Relaxed structures: CaSi on amorphous HfO2

The learned potential PET-MAD made the oxide and the electrode by melting and quenching. DFT then relaxed the atoms toward forces of 0.1 eV/Å.

A periodic stack of oxide and electrode (Ca21Hf42O84Si21), relaxed in r2SCAN:
168
Lattice="10.5 0 0 0 10.5 0 0 0 24.938" pbc="T T T"
O 9.256 10.373 0.143
Hf 2.463 7.159 0.188
Hf 2.584 1.732 0.348
Hf 6.651 2.672 0.545
O 8.57 3.579 0.834
Hf 5.743 6.819 0.845
Hf 5.047 10.261 0.821
O 1.232 5.606 0.919
O 4.138 8.422 1.047
O 3.894 5.947 1.093
O 6.794 8.741 1.097
O 4.635 2.049 1.206
O 1.258 8.32 1.2
O 7.466 5.992 1.457
Hf 0.092 3.421 1.644
O 9.428 7.837 1.73
Hf 10.329 9.737 1.749
O 2.837 0.299 1.761
Hf 3.947 4.084 1.901
O 0.101 1.351 2.098
O 2.162 2.932 2.115
O 5.924 3.792 2.413
O 7.599 2.037 2.545
O 9.789 5.096 2.479
Hf 0.476 6.701 2.617
O 5.345 10.35 2.833
Hf 8.048 4.218 2.914
O 5.68 7.31 2.937
Hf 7.804 8.077 2.907
O 8.674 9.97 2.945
O 2.368 7.394 3.379
Hf 3.983 8.627 3.397
Hf 2.068 1.11 3.471
Hf 5.848 1.738 3.543
O 0.789 9.982 3.631
Hf 9.166 1.405 3.847
O 3.856 4.946 3.841
O 7.688 6.057 4.008
O 3.83 2.164 4.064
O 9.815 7.635 4.224
O 0.953 5.395 4.289
O 0.7 2.254 4.51
O 3.246 10.123 4.608
O 8.832 3.388 4.735
Hf 5.671 5.964 4.687
O 7.139 1.096 4.897
O 7.263 8.498 4.938
O 5.919 3.671 5.033
O 4.357 7.545 5.042
Hf 2.586 6.295 5.227
Hf 0.407 9.173 5.491
O 9.378 0.275 5.625
Hf 3.975 3.521 5.585
Hf 0.223 3.974 5.556
Hf 8.596 6.952 5.762
O 1.519 7.602 6.136
O 2.137 4.327 6.23
Hf 7.498 10 6.19
O 6.856 6.032 6.346
O 4.313 5.427 6.361
O 9.541 5.379 6.538
Ca 7.597 3.759 6.591
Hf 3.514 0.186 6.661
O 9.381 8.555 6.749
O 1.494 10.328 6.704
O 5.546 10.488 6.72
O 3.737 2.143 7.062
Ca 5.593 6.333 8.119
Ca 10.397 10.237 8.446
Si 10.477 2.732 8.459
Ca 2.586 3.884 8.492
Ca 5.679 1.168 8.829
Ca 9.481 5.864 8.856
Si 7.44 8.782 8.974
Si 3.324 9.652 9.224
Si 6.999 3.988 9.479
Si 8.749 2.48 10.095
Si 5.291 8.504 10.118
Si 4.866 3.784 10.558
Si 0.199 3.898 10.622
Si 9.252 8.363 10.577
Si 4.19 6.202 10.801
Ca 2.164 1.608 11.142
Ca 1.753 8.141 11.153
Si 4.441 10.256 11.358
Ca 7.481 10.428 11.623
Ca 8.19 5.926 12.103
Si 5.373 4.89 12.584
Ca 2.034 5.057 12.68
Ca 9.857 2.519 13.181
Ca 4.804 7.792 13.378
Ca 5.102 1.593 13.688
Ca 9.664 9.056 13.803
Si 1.768 7.757 14.125
Si 2.444 2.516 14.21
Si 4.134 4.415 14.517
Si 7.819 1.01 14.669
Si 6.746 9.421 14.834
Si 7.841 7.19 15.295
Ca 6.975 4.274 15.55
Si 3.119 6.481 15.564
Ca 2.018 10.409 15.681
Si 0.611 2.985 15.771
Si 9.848 1.017 15.885
Ca 0.055 6.092 15.883
Ca 3.042 4.004 17.032
Ca 5.27 8.154 16.989
Ca 8.989 9.199 17.469
O 7.041 4.489 17.824
O 1.961 0.174 17.996
O 10.005 6.66 18.088
Hf 0.824 1.941 18.349
Hf 7.987 6.167 18.382
O 7.13 8.022 18.426
O 4.279 3.473 18.823
O 1.434 3.996 18.821
O 4.841 9.677 18.793
O 9.743 1.793 19.404
Hf 6.066 3.976 19.585
Hf 3.182 10.442 19.579
Hf 0.54 5.771 19.662
O 2.285 1.785 19.918
O 9.096 5.167 19.887
O 8.642 9.767 19.873
O 6.527 5.864 19.989
Hf 6.433 9.079 20.005
O 2.608 5.832 20.348
Hf 2.879 3.689 20.375
O 7.512 2.944 20.546
O 6.456 0.447 20.829
Hf 8.451 1.129 20.752
O 2.485 9.034 20.815
O 0.314 7.354 20.867
O 4.981 7.899 20.962
O 4.803 4.051 21.217
O 0.588 4.437 21.396
O 7.608 8.043 21.405
O 3.925 0.524 21.544
Hf 9.012 4.13 21.617
Hf 9.598 8.706 21.581
Hf 3.117 7.221 21.696
Hf 6.322 6.644 21.992
O 0.4 10.31 22.063
O 9.501 2.266 22.174
O 2.696 3.355 22.415
O 7.368 4.988 22.47
O 8.342 0.048 22.637
Hf 5.599 0.672 22.716
Hf 2.436 10.178 22.675
O 4.54 6.159 22.87
Hf 4.539 4.094 23.26
O 2.028 6.168 23.305
O 5.787 2.55 23.381
Hf 1.205 4.396 23.42
O 9.355 8.174 23.423
O 2.839 8.446 23.419
O 9.705 4.837 23.486
O 5.845 9.357 23.46
Hf 10.076 0.947 23.61
O 6.925 7.063 24.016
O 3.888 0.564 24.095
Hf 7.756 9.117 24.205
O 1.396 0.364 24.294
Hf 7.976 5.155 24.506
O 0.603 2.694 24.602
O 3.164 3.711 24.782
O 6.665 0.705 24.896
O 5.833 4.689 24.866

A periodic stack of oxide and electrode (Ca21Hf42O84Si21), relaxed in r2SCAN:
168
Lattice="10.5 0 0 0 10.5 0 0 0 25.2193" pbc="T T T"
O 4.645 9.493 0.007
Hf 1.149 0.294 0.078
Hf 1.066 3.859 0.243
O 2.993 4.604 0.252
O 7.256 9.068 0.321
O 9.448 0.203 0.361
Hf 7.379 3.616 0.562
O 9.292 7.395 0.573
Hf 4.709 5.744 0.713
O 3.017 7.355 0.714
O 6.901 5.612 0.838
Hf 0.895 7.283 1.149
O 5.639 1.477 1.177
Hf 3.861 2.857 1.24
Hf 7.486 7.437 1.534
O 2.375 9.867 1.556
O 10.08 3.56 1.691
O 5.434 7.389 1.909
Hf 4.134 8.931 1.892
Hf 9.186 1.605 2.013
O 0.639 0.97 2.051
O 2.039 3.317 2.096
O 4.533 4.646 2.41
O 7.433 3.06 2.571
O 0.56 5.871 2.681
O 0.469 8.335 2.889
O 7.827 0.445 3.041
O 5.033 10.176 3.137
Hf 6.079 1.535 3.233
O 8.289 8.217 3.198
O 4.169 2.297 3.26
Hf 0.69 3.91 3.449
Hf 1.3 10.091 3.356
O 7.787 5.798 3.57
O 3.175 8.41 3.721
O 9.545 2.56 3.944
Hf 9.93 6.976 4.128
Hf 4.214 4.114 4.327
O 10.131 10.433 4.393
Hf 8.087 3.954 4.561
O 2.396 4.974 4.645
Hf 7.98 9.688 4.722
O 6.129 3.181 4.794
O 9.927 5.003 4.824
O 2.543 0.234 4.861
O 4.825 6.013 4.885
Hf 6.792 6.702 5.032
Hf 2.938 7.02 5.096
Hf 4.487 9.734 5.133
O 6.278 0.619 5.157
O 1.214 2.69 5.195
O 6.216 8.632 5.182
O 0.956 7.146 5.505
O 8.646 7.755 5.613
Hf 9.878 1.499 5.808
O 3.865 3.055 6.217
O 7.302 5.231 6.152
O 8.624 2.949 6.304
O 3.778 8.276 6.33
Hf 2.454 1.59 6.351
O 8.722 10.448 6.428
Hf 5.663 2.007 6.578
Ca 0.795 4.964 6.586
O 4.24 0.504 6.758
O 0.711 1.388 7.337
Ca 9.54 8.533 7.64
Ca 7.888 4.251 8.086
Ca 4.5 9.801 8.699
Si 6.659 1.773 8.894
Si 10.142 5.665 9.332
Ca 0.006 1.235 9.512
Si 1.663 8.995 9.457
Ca 4.438 2.812 10.304
Si 8.641 9.445 10.46
Si 0.011 7.693 10.568
Si 2.502 0.435 10.694
Si 6.121 8.981 11.013
Si 9.727 4.237 11.343
Ca 7.821 6.633 11.367
Ca 3.425 7.655 11.479
Ca 7.622 1.552 11.794
Si 4.473 0.027 12.089
Si 0.102 6.223 12.598
Ca 1.95 2.61 12.663
Ca 0.006 9.555 12.875
Si 5.051 2.084 13.058
Si 2.306 5.571 13.349
Ca 5.161 4.746 14.111
Ca 6.41 8.977 14.102
Si 8.828 6.974 14.185
Si 3.264 9.66 14.194
Ca 9.47 3.802 14.365
Si 3.704 7.265 14.368
Si 8.628 0.815 15.088
Si 6.213 1.646 15.129
Si 1.922 3.966 15.163
Ca 0.997 7.09 15.549
Si 9.207 9.02 15.714
Ca 1.219 0.762 16.038
Si 4.585 0.074 16.09
Si 0.38 4.472 16.922
Ca 8.261 6.348 17.126
Ca 4.003 3.316 17.172
Ca 3.959 7.83 17.173
O 1.646 7.676 17.777
Ca 7.096 9.668 17.901
Ca 9.256 2.197 18.136
O 0.93 0.08 18.235
O 3.573 5.49 18.329
Hf 0.127 8.766 18.662
Hf 1.61 5.869 18.767
O 8.676 7.912 18.809
O 3.405 2.189 19.007
O 8.228 0.54 19.295
O 4.713 7.879 19.341
O 0.515 2.411 19.466
Hf 5.162 5.811 19.473
O 9.018 3.902 19.634
Hf 1.91 1.095 19.743
O 5.832 3.832 19.67
O 0.335 7.056 19.935
Hf 5.067 1.933 20.216
O 5.842 10.398 20.248
O 2.074 9.375 20.478
O 1.796 4.837 20.598
O 7.054 6.125 20.556
Hf 4.213 9.217 20.689
O 9.846 9.366 20.724
Hf 8.899 7.299 20.753
Hf 7.601 4.02 20.933
Hf 7.746 -0.001 21.093
O 3.618 0.682 21.056
Hf 0.139 3.542 21.08
O 4.403 5.955 21.375
O 7.373 8.512 21.43
O 6.734 2.118 21.455
O 1.445 1.923 21.672
O 9.249 5.347 21.688
O 9.119 2.618 22.06
Hf 0.874 9.06 22.166
Hf 2.63 5.322 22.337
O 4.82 8.56 22.438
Hf 6.177 6.833 22.454
O 6.544 4.711 22.638
O 2.191 7.345 22.748
O 9.951 7.735 22.785
Hf 3.004 1.581 22.889
O 0.838 4.521 23.025
Hf 5.534 3.07 23.088
O 3.503 3.629 23.05
O 10.327 10.425 23.27
O 2.433 10.035 23.411
O 7.785 10.477 23.357
O 4.929 1.064 23.484
O 7.775 6.947 23.627
Hf 9.537 5.76 23.673
Hf 9.069 1.728 23.916
O 4.78 6.62 24.049
Hf 3.496 8.275 24.02
O 7.059 2.235 24.235
Hf 9.058 8.986 24.389
O 8.882 4.068 24.476
O 0.453 2.15 24.56
Hf 6.203 0.3 24.812
O 0.723 8.777 24.981
O 2.804 1.718 25.115
O 0.56 5.773 25.113
O 5.329 3.797 25.186

A periodic stack of oxide and electrode (Ca21Hf42O84Si21), relaxed in r2SCAN:
168
Lattice="10.5 0 0 0 10.5 0 0 0 24.8295" pbc="T T T"
Hf 3.467 8.916 0.039
Hf 5.92 1.462 0.162
Hf 5.736 6.445 0.179
Hf 8.518 9.2 0.297
O 2.16 0.13 0.632
O 9.991 7.836 0.62
O 1.718 5.145 1.087
O 6.985 8.096 1.102
O 4.69 10.419 1.083
O 7.325 0.221 1.195
O 4.523 5.065 1.199
O 7.264 5.348 1.188
O 1.891 8.034 1.213
O 0.101 1.966 1.509
O 9.687 4.541 1.582
O 4.517 7.835 1.615
O 5.985 2.429 1.891
O 3.015 2.839 1.933
O 9.599 9.97 1.959
Hf 3.036 6.509 2.058
Hf 0.899 3.562 2.35
Hf 2.993 0.636 2.49
Hf 5.998 9.266 2.522
Hf 8.587 1.158 2.603
Hf 0.224 8.397 2.576
Hf 4.859 3.726 2.807
Hf 8.195 5.106 3.031
O 1.653 9.791 3.243
O 1.3 6.73 3.3
O 9.012 6.995 3.306
O 8.319 3.052 3.429
O 3.646 5.311 3.639
O 4.416 10.181 3.606
O 6.244 5.066 3.666
O 7.426 10.417 3.762
O 2.094 1.627 4.02
O 5.805 7.979 4.061
O 9.741 1.087 4.338
O 4.567 2.692 4.527
O 1.244 4.219 4.483
O 10.125 8.987 4.554
Hf 9.919 3.168 4.915
O 3.353 7.459 4.963
O 8.983 5.076 5.116
Hf 1.917 6.132 5.119
Hf 1.057 0.085 5.152
Hf 5.072 6.009 5.175
Hf 9.26 7.28 5.308
Hf 4.524 9.089 5.388
Hf 2.737 3.002 5.488
Hf 8.421 10.479 5.63
O 0.957 2.15 6.133
O 3.3 4.979 6.123
O 2.75 9.981 6.093
O 7.816 1.902 6.151
Hf 5.793 2.166 6.207
O 0.525 7.035 6.199
O 8.025 8.55 6.217
O 5.911 4.436 6.312
O 5.57 0.123 6.383
O 5.295 7.472 6.579
O 10.121 10.44 6.705
O 3.791 2.365 7.046
Ca 7.915 4.246 7.35
Ca 3.845 0.395 8.131
Ca 4.373 4.52 8.105
Ca 6.812 8.009 8.119
Ca 0.175 1.595 8.19
Ca 0.698 7.82 8.379
Si 0.378 4.725 8.915
Si 8.902 6.116 9.275
Si 1.671 10.181 9.98
Si 6.68 5.481 10.08
Ca 5.961 2.532 10.473
Si 6.136 9.912 10.569
Si 0.177 6.184 10.856
Ca 4.404 7.372 10.99
Si 10.414 0.748 11.076
Ca 9.104 3.669 11.092
Ca 2.362 4.218 11.297
Si 8.068 0.494 11.418
Ca 8.162 7.745 11.637
Ca 3.633 0.547 11.979
Ca 1.172 8.625 12.482
Si 0.751 2.048 12.935
Si 7.476 2.172 13.031
Ca 5.929 5.109 13.441
Si 5.215 2.337 13.612
Si 3.043 6.269 13.708
Ca 0.033 5.68 13.856
Ca 6.541 9.912 13.94
Si 1.995 0.394 14.242
Si 9.301 8.786 14.26
Si 9.406 2.556 14.416
Ca 2.692 3.345 14.793
Si 7.937 6.814 14.77
Si 4.187 0.842 15.222
Si 8.936 0.454 15.476
Si 0.521 9.791 15.651
Ca 3.37 8.586 15.829
Si 3.961 5.773 15.899
Si 6.286 6.055 16.409
Ca 5.325 3.057 16.948
Ca 8.693 4.435 16.878
Ca 8.641 8.462 17.142
O 0.221 7.641 17.926
O 3.149 9.427 18.132
Hf 1.15 9.441 18.264
O 3.576 3.592 18.452
O 9.589 3.135 18.552
O 4.809 1.174 18.747
Hf 3.572 5.601 18.653
O 6.927 8.625 18.72
O 1.25 1.043 18.802
O 4.701 7.391 18.839
O 6.885 3.513 18.943
O 8.727 5.873 18.856
O 9.702 9.821 18.954
O 7.859 0.961 19.162
Hf 6.556 6.61 19.3
Hf 4.75 9.348 19.343
Hf 2.957 1.968 19.4
Hf 9.811 1.368 19.47
O 1.844 5.754 19.468
Hf 0.159 6.786 19.68
Hf 6.26 1.865 19.937
Hf 8.605 4.108 20.043
O 5.005 5.358 20.202
O 1.35 8.493 20.244
Hf 8.106 9.461 20.219
O 3.261 0.425 20.718
O 6.161 10.371 20.716
O 9.327 7.859 20.871
O 7.349 5.501 20.99
O 9.788 2.655 21.089
O 2.107 2.852 21.099
O 10.091 5.234 21.117
O 4.722 2.684 21.24
O 6.789 7.905 21.162
O 4.205 8.62 21.169
O 9 0.323 21.376
O 7.285 2.967 21.561
Hf 2.378 9.311 21.737
Hf 5.716 4.471 21.856
Hf 0.718 3.845 22.184
Hf 8.364 6.795 22.306
Hf 3.333 1.653 22.521
Hf 5.848 9.244 22.49
O 1.536 0.469 22.703
Hf 8.474 1.66 22.796
O 1.78 5.241 23.226
O 4.022 10.275 23.195
O 6.747 0.475 23.305
O 7.846 8.449 23.334
O 4.635 5.189 23.372
O 1.999 8.223 23.412
O 7.095 5.553 23.497
O 9.921 3.034 23.601
O 9.707 5.925 23.679
O 1.979 2.75 23.77
O 5.085 8.021 23.881
O 4.486 2.555 24.019
O 9.478 0.348 24.114
O 7.521 2.737 24.435
Hf 0.752 1.191 24.515
Hf 3.199 4.347 24.532
Hf 1.071 6.758 24.485
Hf 8.556 4.495 24.703
